Relaxed structures: Fm-3m Rh2P(110) on Fm-3m Co2MnSi(110)

1 cell of Rh2P(110) on 1 of Co2MnSi(110), with [1-10] along [1-10]; the film is strained by +1.4% and +1.4% in the plane and −1.2% along its normal. The learned potential PET-MAD placed the film on the substrate, for up to three pairs of terminations. DFT then relaxed up to 6 Å on each side of the interface, with the rest of the substrate held and the rest of the film rigid, and the same atoms of each slab alone.

The interface (12 Co, 6 Mn, 6 P, 12 Rh and 6 Si atoms), relaxed in r2SCAN+rVV10:
42
Lattice="3.9407 0 0 0 5.573 0 0 0 34.56" pbc="T T F"
Si 1.97 0 6.609
Co 0 1.393 6.609
Mn 1.97 2.787 6.609
Co 0 4.18 6.609
Mn 0 0 8.579
Co 1.97 1.393 8.579
Si 0 2.787 8.579
Co 1.97 4.18 8.579
Si 1.97 0 10.549
Co 0 1.393 10.549
Mn 1.97 2.787 10.549
Co 0 4.18 10.549
Mn 0.001 0 12.513
Co 1.971 1.394 12.527
Si 0 2.787 12.503
Co 1.971 4.179 12.527
Si 1.972 0 14.507
Co 0.001 1.4 14.469
Mn 1.971 2.787 14.518
Co 0.001 4.174 14.469
Mn 0.002 0 16.352
Si 0.003 2.787 16.437
Co 1.973 1.406 16.521
Co 1.973 4.168 16.521
P 1.974 0 18.398
Rh 0.004 1.399 18.449
Rh 0.004 4.174 18.449
Rh 1.974 1.399 20.361
P 0.004 2.787 20.409
Rh 1.974 4.174 20.361
P 1.974 0.001 22.279
Rh 0.004 1.389 22.297
Rh 0.004 4.186 22.297
Rh 1.974 1.395 24.215
P 0.004 2.788 24.206
Rh 1.974 4.179 24.215
Rh 0.004 1.383 26.1
Rh 0.004 4.193 26.099
P 1.975 0.002 26.153
Rh 1.975 1.409 27.984
P 0.006 2.789 27.958
Rh 1.976 4.164 27.983

The strained slab of Fm-3m Rh2P(110) alone (6 P and 12 Rh atoms), relaxed in r2SCAN+rVV10:
18
Lattice="3.9407 0 0 0 5.573 0 0 0 23.04" pbc="T T F"
P 1.985 0.004 6.789
Rh 0.015 1.387 6.773
Rh 0.014 4.193 6.773
P 0.015 2.791 8.615
Rh 1.985 1.406 8.661
Rh 1.985 4.178 8.661
P 1.985 0.005 10.561
Rh 0.014 1.401 10.557
Rh 0.014 4.181 10.556
Rh 1.984 1.399 12.475
P 0.014 2.792 12.466
Rh 1.984 4.182 12.475
P 1.985 0.005 14.413
Rh 0.015 1.387 14.36
Rh 0.014 4.197 14.359
Rh 1.985 1.413 16.245
P 0.016 2.793 16.218
Rh 1.987 4.168 16.244
